Relaxed structures: P63/mmc Ti2AlC(0001) on P-3m1 BaMg2P2(10-11)

14 cells of Ti2AlC(0001) on 3 of BaMg2P2(10-11), with [5-720] along [1-10-1]; the film is strained by +1.1% and −3.3% in the plane and +0.7% along its normal. The learned potential PET-MAD placed the film on the substrate, for up to three pairs of terminations. DFT then relaxed up to 6 Å on each side of the interface, with the rest of the substrate held and the rest of the film rigid, and the same atoms of each slab alone.

The interface (28 Al, 21 Ba, 28 C, 42 Mg, 42 P and 56 Ti atoms), relaxed in r2SCAN+rVV10:
217
Lattice="-6.525 -8.4632 0 6.525 -8.4632 0 0 0 48" pbc="T T F"
Mg 0.001 -13.741 6.675
Mg -2.174 -5.278 6.675
Mg 2.175 -5.278 6.675
P -2.173 -12.518 7.068
P 2.177 -12.518 7.068
P 0.002 -4.054 7.068
Ba -4.348 -10.03 7.177
Ba 0.002 -10.03 7.177
Ba 4.353 -10.03 7.177
P 0 -16.107 7.518
P -2.175 -7.644 7.518
P 2.175 -7.643 7.518
Mg -4.349 -6.472 8.342
Mg 0.001 -6.472 8.342
Mg 4.351 -6.472 8.342
Mg -2.175 -12.075 9.655
Mg 2.175 -12.075 9.655
Mg 0 -3.612 9.655
P -4.351 -10.827 10.409
P 0 -10.827 10.409
P 4.349 -10.827 10.409
Ba 0 -16.855 10.661
Ba -2.175 -8.392 10.661
Ba 2.175 -8.392 10.661
P -4.351 -5.937 10.875
P -0.001 -5.937 10.875
P 4.349 -5.937 10.875
Mg 0 -13.168 11.619
Mg -2.175 -4.705 11.619
Mg 2.175 -4.705 11.619
Mg -4.35 -10.387 13.041
Mg 0 -10.387 13.041
Mg 4.35 -10.387 13.041
P -2.175 -9.149 13.828
P 2.175 -9.149 13.828
P 0 -0.685 13.828
Ba -4.35 -6.708 14.017
Ba 0 -6.708 14.017
Ba 4.35 -6.708 14.017
P 0 -12.73 14.206
P -2.175 -4.267 14.206
P 2.175 -4.267 14.206
Mg -2.175 -11.491 14.992
Mg 2.175 -11.491 14.992
Mg 0 -3.028 14.992
Mg -2.175 -8.71 16.414
Mg 2.175 -8.71 16.414
Mg 0 -0.247 16.414
P -4.35 -7.472 17.201
P 0 -7.472 17.201
P 4.35 -7.472 17.201
Ba 0 -13.494 17.39
Ba -2.175 -5.031 17.39
Ba 2.175 -5.031 17.39
P -2.175 -11.053 17.579
P 2.175 -11.053 17.579
P 0 -2.59 17.579
Mg -4.35 -9.815 18.366
Mg 0 -9.815 18.366
Mg 4.35 -9.815 18.366
Mg -4.35 -7.033 19.788
Mg 0 -7.033 19.788
Mg 4.35 -7.033 19.788
P 0 -14.258 20.575
P -2.175 -5.795 20.575
P 2.175 -5.795 20.575
Ba -2.175 -11.817 20.764
Ba 2.175 -11.817 20.764
Ba 0 -3.354 20.764
P -4.35 -9.376 20.952
P 0 -9.376 20.952
P 4.35 -9.376 20.952
Mg 0 -16.601 21.739
Mg -2.175 -8.138 21.739
Mg 2.175 -8.138 21.739
Mg 0 -13.82 23.161
Mg -2.175 -5.356 23.161
Mg 2.175 -5.356 23.161
P 2.172 -12.519 23.868
Ba 4.328 -10.19 23.937
Ba -4.363 -10.219 24.012
Ba 0.051 -10.169 24.048
P 0.033 -16.203 24.239
P -2.202 -7.743 24.227
P -2.124 -12.605 24.287
P 2.231 -7.689 24.269
P -0.038 -4.223 24.269
Mg -4.349 -6.533 24.946
Mg -0.012 -6.724 25.09
Mg 4.456 -6.577 25.141
Mg 2.02 -12.4 26.464
Ba -2.167 -9.539 26.809
Ba -0.159 -1.19 26.792
Ba 2.626 -9.104 27.012
Mg -0.268 -4.476 27.075
Mg -1.616 -12.699 27.387
Mg 0.698 -14.625 27.551
Mg -2.901 -6.097 27.593
Mg 2.328 -5.848 27.654
P -0.259 -7.06 27.805
P 4.838 -6.944 27.915
P 0.354 -10.893 27.966
P -2.378 -3.33 27.98
P 1.878 -3.201 27.951
P -4.46 -8.146 28.171
Ti 1.554 -12.099 29.885
Ti 1.017 -9.059 29.9
Ti 6.193 -8.386 29.921
Ti -1.801 -7.809 29.945
Ti -0.828 -13.897 29.986
Ti -1.257 -10.916 29.959
Ti 3.906 -10.255 30.001
Ti -4.088 -9.712 29.972
Ti 3.393 -7.229 30.01
Ti 0.604 -6.046 29.988
Ti -2.192 -4.809 30.045
Ti 2.947 -4.204 29.984
Ti 0.122 -3.028 29.951
Ti -4.487 -6.617 30.08
C 0.28 -15.291 31.126
C -0.163 -12.273 31.093
C -2.973 -11.079 31.132
C 2.145 -10.454 31.05
C -0.663 -9.251 31.058
C 4.485 -8.63 31.121
C 1.658 -7.444 31.112
C -1.111 -6.245 31.125
C 4.014 -5.63 31.149
C 1.218 -4.407 31.119
C 0.738 -1.397 31.083
C 2.631 -13.453 31.162
C -3.448 -8.062 31.18
C -1.581 -3.192 31.164
Ti 0.448 -10.654 32.241
Ti 0.897 -13.659 32.287
Ti -1.878 -12.476 32.291
Ti 3.215 -11.838 32.287
Ti -2.35 -9.462 32.27
Ti 2.749 -8.848 32.261
Ti -5.17 -8.256 32.286
Ti -0.044 -7.651 32.263
Ti 5.099 -7.032 32.294
Ti -2.814 -6.427 32.321
Ti 2.291 -5.817 32.292
Ti -0.49 -4.611 32.292
Ti 1.828 -2.801 32.283
Ti -0.95 -1.57 32.278
Al -0.835 -13.855 34.556
Al 1.495 -12.041 34.556
Al -1.301 -10.832 34.556
Al 3.826 -10.228 34.556
Al -4.098 -9.623 34.556
Al 1.029 -9.019 34.556
Al 6.156 -8.414 34.556
Al -1.767 -7.81 34.556
Al 3.36 -7.205 34.556
Al -4.564 -6.601 34.556
Al 0.563 -5.996 34.556
Al -2.233 -4.787 34.556
Al 2.894 -4.183 34.556
Al 0.097 -2.974 34.556
Ti 0.883 -13.662 36.814
Ti -1.913 -12.454 36.814
Ti 3.214 -11.849 36.814
Ti 0.417 -10.64 36.814
Ti -2.379 -9.431 36.814
Ti 2.748 -8.826 36.814
Ti -5.176 -8.222 36.814
Ti -0.049 -7.617 36.814
Ti 5.078 -7.013 36.814
Ti -2.845 -6.408 36.814
Ti 2.282 -5.804 36.814
Ti -0.515 -4.595 36.814
Ti 1.816 -2.781 36.814
Ti -0.981 -1.572 36.814
C 0.266 -15.278 37.97
C 2.597 -13.465 37.97
C -0.2 -12.256 37.97
C -2.996 -11.047 37.97
C 2.131 -10.443 37.97
C -0.666 -9.233 37.97
C 4.461 -8.629 37.97
C -3.462 -8.024 37.97
C 1.665 -7.42 37.97
C -1.132 -6.211 37.97
C 3.995 -5.606 37.97
C 1.199 -4.397 37.97
C -1.598 -3.188 37.97
C 0.732 -1.375 37.97
Ti -0.816 -13.871 39.139
Ti 1.514 -12.058 39.139
Ti -1.282 -10.849 39.139
Ti 3.844 -10.244 39.139
Ti -4.079 -9.64 39.139
Ti 1.048 -9.035 39.139
Ti 6.175 -8.431 39.139
Ti -1.748 -7.826 39.139
Ti 3.378 -7.222 39.139
Ti -4.545 -6.617 39.139
Ti 0.582 -6.013 39.139
Ti -2.215 -4.804 39.139
Ti 2.912 -4.199 39.139
Ti 0.116 -2.99 39.139
Al 0.912 -13.683 41.385
Al -1.884 -12.474 41.385
Al 3.243 -11.87 41.385
Al 0.446 -10.661 41.385
Al -2.35 -9.452 41.385
Al 2.777 -8.847 41.385
Al -5.146 -8.243 41.385
Al -0.02 -7.638 41.385
Al 5.107 -7.034 41.385
Al -2.816 -6.429 41.385
Al 2.311 -5.825 41.385
Al -0.486 -4.616 41.385
Al 1.845 -2.802 41.385
Al -0.952 -1.593 41.385

The strained slab of P63/mmc Ti2AlC(0001) alone (28 Al, 28 C and 56 Ti atoms), relaxed in r2SCAN+rVV10:
112
Lattice="-6.525 -8.4632 0 6.525 -8.4632 0 0 0 25.6" pbc="T T F"
Ti -0.746 -13.895 7.09
Ti 1.584 -12.081 7.09
Ti -1.212 -10.872 7.09
Ti 3.915 -10.268 7.09
Ti -4.008 -9.663 7.09
Ti 1.118 -9.059 7.09
Ti 6.245 -8.454 7.09
Ti -1.678 -7.85 7.09
Ti 3.449 -7.245 7.09
Ti -4.474 -6.641 7.09
Ti 0.652 -6.036 7.09
Ti -2.144 -4.827 7.09
Ti 2.983 -4.223 7.09
Ti 0.186 -3.014 7.09
C 0.335 -15.297 8.225
C -0.131 -12.275 8.225
C -2.928 -11.066 8.225
C 2.199 -10.461 8.225
C -0.597 -9.252 8.225
C 4.53 -8.648 8.225
C -3.394 -8.043 8.225
C 1.733 -7.439 8.225
C -1.063 -6.23 8.225
C 4.063 -5.625 8.225
C -3.86 -5.021 8.225
C 1.267 -4.416 8.225
C -1.529 -3.207 8.225
C 0.801 -1.394 8.225
Ti 0.952 -13.683 9.401
Ti -1.844 -12.474 9.401
Ti 3.282 -11.869 9.401
Ti 0.486 -10.66 9.401
Ti -2.31 -9.451 9.401
Ti 2.816 -8.847 9.401
Ti -5.107 -8.242 9.401
Ti 0.02 -7.638 9.401
Ti 5.147 -7.033 9.401
Ti -2.777 -6.429 9.401
Ti 2.35 -5.824 9.401
Ti -0.446 -4.615 9.401
Ti 1.884 -2.802 9.401
Ti -0.912 -1.593 9.401
Al -0.787 -13.86 11.68
Al 1.544 -12.046 11.68
Al -1.253 -10.837 11.68
Al 3.874 -10.233 11.68
Al -4.049 -9.628 11.68
Al 1.077 -9.024 11.68
Al 6.204 -8.419 11.68
Al -1.719 -7.815 11.68
Al 3.408 -7.21 11.68
Al -4.515 -6.606 11.68
Al 0.611 -6.001 11.68
Al -2.185 -4.792 11.68
Al 2.942 -4.188 11.68
Al 0.145 -2.979 11.68
Ti 0.932 -13.668 13.939
Ti -1.865 -12.459 13.939
Ti 3.262 -11.854 13.939
Ti 0.465 -10.645 13.939
Ti -2.331 -9.436 13.939
Ti 2.796 -8.832 13.939
Ti -5.128 -8.227 13.939
Ti -0.001 -7.622 13.939
Ti 5.126 -7.018 13.939
Ti -2.797 -6.413 13.939
Ti 2.33 -5.809 13.939
Ti -0.467 -4.6 13.939
Ti 1.864 -2.786 13.939
Ti -0.933 -1.577 13.939
C 0.315 -15.284 15.094
C 2.645 -13.47 15.094
C -0.152 -12.261 15.094
C -2.948 -11.052 15.094
C 2.179 -10.447 15.094
C -0.618 -9.238 15.094
C 4.509 -8.634 15.094
C -3.414 -8.029 15.094
C 1.713 -7.425 15.094
C -1.084 -6.216 15.094
C 4.043 -5.611 15.094
C 1.247 -4.402 15.094
C -1.55 -3.193 15.094
C 0.781 -1.38 15.094
Ti -0.768 -13.877 16.263
Ti 1.562 -12.063 16.263
Ti -1.234 -10.854 16.263
Ti 3.893 -10.249 16.263
Ti -4.031 -9.645 16.263
Ti 1.096 -9.04 16.263
Ti 6.223 -8.436 16.263
Ti -1.7 -7.831 16.263
Ti 3.426 -7.227 16.263
Ti -4.497 -6.622 16.263
Ti 0.63 -6.018 16.263
Ti -2.166 -4.809 16.263
Ti 2.96 -4.204 16.263
Ti 0.164 -2.995 16.263
Al 0.961 -13.688 18.509
Al -1.836 -12.479 18.509
Al 3.291 -11.875 18.509
Al 0.494 -10.666 18.509
Al -2.302 -9.457 18.509
Al 2.825 -8.852 18.509
Al -5.098 -8.248 18.509
Al 0.028 -7.643 18.509
Al 5.155 -7.039 18.509
Al -2.768 -6.434 18.509
Al 2.359 -5.83 18.509
Al -0.438 -4.621 18.509
Al 1.893 -2.807 18.509
Al -0.904 -1.598 18.509

The interface (28 Al, 21 Ba, 28 C, 42 Mg, 42 P and 56 Ti atoms), relaxed in r2SCAN+rVV10:
217
Lattice="-6.525 -8.4632 0 6.525 -8.4632 0 0 0 50.4" pbc="T T F"
Mg 0.001 -13.741 7.687
Mg -2.174 -5.278 7.687
Mg 2.175 -5.278 7.687
P -2.173 -12.518 8.081
P 2.177 -12.518 8.081
P 0.002 -4.054 8.081
Ba -4.348 -10.03 8.19
Ba 0.002 -10.03 8.19
Ba 4.353 -10.03 8.19
P 0 -16.107 8.531
P -2.175 -7.644 8.531
P 2.175 -7.643 8.531
Mg -4.349 -6.472 9.355
Mg 0.001 -6.472 9.355
Mg 4.351 -6.472 9.355
Mg -2.175 -12.075 10.668
Mg 2.175 -12.075 10.668
Mg 0 -3.612 10.668
P -4.351 -10.827 11.422
P 0 -10.827 11.422
P 4.349 -10.827 11.422
Ba 0 -16.855 11.674
Ba -2.175 -8.392 11.674
Ba 2.175 -8.392 11.674
P -4.351 -5.937 11.887
P -0.001 -5.937 11.887
P 4.349 -5.937 11.887
Mg 0 -13.168 12.632
Mg -2.175 -4.705 12.632
Mg 2.175 -4.705 12.632
Mg -4.35 -10.387 14.054
Mg 0 -10.387 14.054
Mg 4.35 -10.387 14.054
P -2.175 -9.149 14.84
P 2.175 -9.149 14.84
P 0 -0.685 14.84
Ba -4.35 -6.708 15.03
Ba 0 -6.708 15.03
Ba 4.35 -6.708 15.03
P 0 -12.73 15.218
P -2.175 -4.267 15.218
P 2.175 -4.267 15.218
Mg -2.175 -11.491 16.005
Mg 2.175 -11.491 16.005
Mg 0 -3.028 16.005
Mg -2.175 -8.71 17.427
Mg 2.175 -8.71 17.427
Mg 0 -0.247 17.427
P -4.35 -7.472 18.214
P 0 -7.472 18.214
P 4.35 -7.472 18.214
Ba 0 -13.494 18.403
Ba -2.175 -5.031 18.403
Ba 2.175 -5.031 18.403
P -2.175 -11.053 18.592
P 2.175 -11.053 18.592
P 0 -2.59 18.592
Mg -4.35 -9.815 19.378
Mg 0 -9.815 19.378
Mg 4.35 -9.815 19.378
Mg -4.35 -7.033 20.801
Mg 0 -7.033 20.801
Mg 4.35 -7.033 20.801
P 0 -14.258 21.587
P -2.175 -5.795 21.587
P 2.175 -5.795 21.587
Ba -2.175 -11.817 21.776
Ba 2.175 -11.817 21.776
Ba 0 -3.354 21.776
P -4.35 -9.376 21.965
P 0 -9.376 21.965
P 4.35 -9.376 21.965
Mg 0 -16.601 22.752
Mg -2.175 -8.138 22.752
Mg 2.175 -8.138 22.752
Mg 0 -13.82 24.174
Mg -2.175 -5.356 24.174
Mg 2.175 -5.356 24.174
P -2.184 -12.596 24.934
P -0.009 -4.104 24.917
P 2.18 -12.598 24.956
Ba -4.349 -10.165 25.16
Ba 0.007 -10.179 25.153
Ba 4.341 -10.149 25.169
P -2.189 -7.737 25.288
P 2.202 -7.726 25.309
P 0.013 -16.176 25.357
Mg 0.002 -6.526 25.967
Mg -4.32 -6.485 26.081
Mg 4.36 -6.479 26.084
Mg -2.162 -12.188 27.514
Mg 2.164 -12.163 27.541
Mg -0.007 -3.723 27.48
P -0.037 -11.025 28.334
P -4.35 -11.052 28.43
P 4.291 -10.975 28.434
Ba -2.158 -8.567 28.437
P -0.008 -6.157 28.438
Ba 2.139 -8.536 28.517
Ba 0.033 -0.082 28.526
P -4.263 -6.062 28.698
P 4.371 -6.054 28.698
Mg 2.092 -5.007 29.171
Mg -2.04 -4.949 29.225
Mg 0.047 -13.403 29.341
Al -4.183 -11.368 31.207
Al 3.865 -10.947 31.152
Al -2.153 -13.654 31.371
Al -3.753 -5.741 31.367
Al 1.127 -11.808 31.504
Al -1.348 -10.374 31.492
Al -0.987 -7.433 31.541
Al 0.29 -15.458 31.626
Al -3.875 -8.616 31.605
Al 4.136 -8.104 31.595
Al 1.784 -6.372 31.636
Al -0.402 -4.279 31.55
Al 1.276 -9.116 31.658
Al -0.054 -1.342 31.651
Ti -0.185 -13.619 33.655
Ti 2.623 -12.422 33.701
Ti -2.531 -11.824 33.657
Ti -4.398 -7.005 33.75
Ti -1.596 -5.773 33.698
Ti 1.221 -4.566 33.732
Ti 0.261 -10.592 33.764
Ti -4.858 -10.026 33.766
Ti 3.064 -9.426 33.777
Ti -2.058 -8.803 33.782
Ti 5.854 -8.215 33.843
Ti 0.72 -7.586 33.82
Ti 3.548 -6.414 33.758
Ti -1.139 -2.743 33.757
C -1.268 -15.031 34.929
C 1.512 -13.823 34.873
C -0.822 -12.029 34.87
C 1.982 -10.83 34.925
C -3.136 -10.225 34.912
C -2.678 -7.182 34.918
C 0.109 -5.958 34.92
C 2.927 -4.769 34.891
C -2.213 -4.171 34.896
C 0.58 -2.966 34.923
C 4.771 -9.617 34.969
C -0.358 -9 34.968
C -5.468 -8.407 34.956
C 2.45 -7.803 34.953
Ti -1.889 -13.418 36.046
Ti 0.893 -12.23 36.046
Ti -3.3 -5.563 36.05
Ti 0.443 -15.223 36.069
Ti 3.69 -11.032 36.078
Ti -1.436 -10.429 36.069
Ti 1.368 -9.21 36.092
Ti -3.754 -8.6 36.077
Ti 4.158 -7.986 36.098
Ti -0.977 -7.369 36.087
Ti 1.836 -6.162 36.073
Ti -0.503 -4.36 36.068
Ti 2.309 -3.165 36.058
Ti -0.025 -1.356 36.098
Al -0.162 -13.61 38.358
Al 2.634 -12.401 38.358
Al -2.492 -11.796 38.358
Al 0.304 -10.587 38.358
Al -4.823 -9.983 38.358
Al 3.1 -9.378 38.358
Al -2.026 -8.774 38.358
Al 5.897 -8.169 38.358
Al 0.77 -7.565 38.358
Al -4.357 -6.96 38.358
Al 3.567 -6.356 38.358
Al -1.56 -5.751 38.358
Al 1.236 -4.542 38.358
Al -1.094 -2.729 38.358
Ti 0.451 -15.228 40.625
Ti -1.879 -13.414 40.625
Ti 0.917 -12.205 40.625
Ti 3.714 -10.996 40.625
Ti -1.413 -10.392 40.625
Ti 1.383 -9.183 40.625
Ti -3.744 -8.578 40.625
Ti 4.18 -7.974 40.625
Ti -0.947 -7.369 40.625
Ti 1.849 -6.16 40.625
Ti -3.277 -5.556 40.625
Ti -0.481 -4.347 40.625
Ti 2.316 -3.138 40.625
Ti -0.015 -1.324 40.625
C -1.263 -15.03 41.781
C 1.533 -13.821 41.781
C -0.797 -12.008 41.781
C 1.999 -10.799 41.781
C -3.128 -10.194 41.781
C 4.796 -9.59 41.781
C -0.331 -8.985 41.781
C -5.458 -8.381 41.781
C 2.465 -7.776 41.781
C -2.662 -7.172 41.781
C 0.135 -5.963 41.781
C 2.931 -4.754 41.781
C -2.196 -4.149 41.781
C 0.601 -2.94 41.781
Ti -0.179 -13.623 42.948
Ti 2.618 -12.414 42.948
Ti -2.509 -11.809 42.948
Ti 0.287 -10.6 42.948
Ti -4.84 -9.996 42.948
Ti 3.084 -9.391 42.948
Ti -2.043 -8.787 42.948
Ti 5.88 -8.182 42.948
Ti 0.753 -7.578 42.948
Ti -4.373 -6.973 42.948
Ti 3.55 -6.369 42.948
Ti -1.577 -5.764 42.948
Ti 1.219 -4.555 42.948
Ti -1.111 -2.741 42.948

The strained slab of P63/mmc Ti2AlC(0001) alone (28 Al, 28 C and 56 Ti atoms), relaxed in r2SCAN+rVV10:
112
Lattice="-6.525 -8.4632 0 6.525 -8.4632 0 0 0 25.6" pbc="T T F"
Al 0.404 -15.317 7.08
Al -1.927 -13.503 7.08
Al 0.87 -12.294 7.08
Al 3.666 -11.085 7.08
Al -1.46 -10.481 7.08
Al 1.336 -9.272 7.08
Al -3.791 -8.667 7.08
Al 4.133 -8.063 7.08
Al -0.994 -7.458 7.08
Al 1.802 -6.249 7.08
Al -3.325 -5.645 7.08
Al -0.528 -4.436 7.08
Al 2.268 -3.227 7.08
Al -0.062 -1.413 7.08
Ti -0.205 -13.69 9.322
Ti 2.591 -12.481 9.322
Ti -2.536 -11.877 9.322
Ti 0.261 -10.668 9.322
Ti -4.866 -10.063 9.322
Ti 3.057 -9.459 9.322
Ti -2.07 -8.854 9.322
Ti 5.854 -8.249 9.322
Ti 0.727 -7.645 9.322
Ti -4.4 -7.041 9.322
Ti 3.523 -6.436 9.322
Ti -1.604 -5.831 9.322
Ti 1.193 -4.622 9.322
Ti -1.138 -2.809 9.322
C -1.29 -15.098 10.49
C 1.506 -13.889 10.49
C -0.824 -12.076 10.49
C 1.972 -10.867 10.49
C -3.155 -10.262 10.49
C 4.769 -9.658 10.49
C -0.358 -9.053 10.49
C -5.485 -8.448 10.49
C 2.438 -7.844 10.49
C -2.689 -7.239 10.49
C 0.108 -6.03 10.49
C 2.904 -4.822 10.49
C -2.223 -4.217 10.49
C 0.574 -3.008 10.49
Ti 0.423 -15.294 11.637
Ti -1.907 -13.481 11.637
Ti 0.89 -12.272 11.637
Ti 3.686 -11.063 11.637
Ti -1.441 -10.458 11.637
Ti 1.356 -9.249 11.637
Ti -3.771 -8.645 11.637
Ti 4.152 -8.04 11.637
Ti -0.975 -7.436 11.637
Ti 1.822 -6.227 11.637
Ti -3.305 -5.622 11.637
Ti -0.509 -4.413 11.637
Ti 2.288 -3.204 11.637
Ti -0.043 -1.391 11.637
Al -0.181 -13.663 13.92
Al 2.616 -12.454 13.92
Al -2.511 -11.85 13.92
Al 0.285 -10.641 13.92
Al -4.841 -10.036 13.92
Al 3.082 -9.432 13.92
Al -2.045 -8.827 13.92
Al 5.878 -8.223 13.92
Al 0.751 -7.618 13.92
Al -4.375 -7.014 13.92
Al 3.548 -6.409 13.92
Al -1.579 -5.804 13.92
Al 1.218 -4.596 13.92
Al -1.113 -2.782 13.92
Ti 0.432 -15.281 16.187
Ti -1.898 -13.468 16.187
Ti 0.899 -12.259 16.187
Ti 3.695 -11.05 16.187
Ti -1.432 -10.445 16.187
Ti 1.365 -9.236 16.187
Ti -3.762 -8.632 16.187
Ti 4.161 -8.027 16.187
Ti -0.966 -7.423 16.187
Ti 1.831 -6.214 16.187
Ti -3.296 -5.609 16.187
Ti -0.5 -4.4 16.187
Ti 2.297 -3.191 16.187
Ti -0.034 -1.377 16.187
C -1.282 -15.084 17.343
C 1.514 -13.875 17.343
C -0.816 -12.061 17.343
C 1.98 -10.852 17.343
C -3.146 -10.248 17.343
C 4.777 -9.643 17.343
C -0.35 -9.039 17.343
C -5.477 -8.434 17.343
C 2.446 -7.83 17.343
C -2.68 -7.225 17.343
C 0.116 -6.016 17.343
C 2.913 -4.807 17.343
C -2.214 -4.203 17.343
C 0.582 -2.993 17.343
Ti -0.198 -13.676 18.51
Ti 2.599 -12.467 18.51
Ti -2.528 -11.863 18.51
Ti 0.269 -10.653 18.51
Ti -4.858 -10.049 18.51
Ti 3.065 -9.444 18.51
Ti -2.062 -8.84 18.51
Ti 5.861 -8.235 18.51
Ti 0.735 -7.631 18.51
Ti -4.392 -7.026 18.51
Ti 3.531 -6.422 18.51
Ti -1.596 -5.817 18.51
Ti 1.201 -4.608 18.51
Ti -1.13 -2.795 18.51
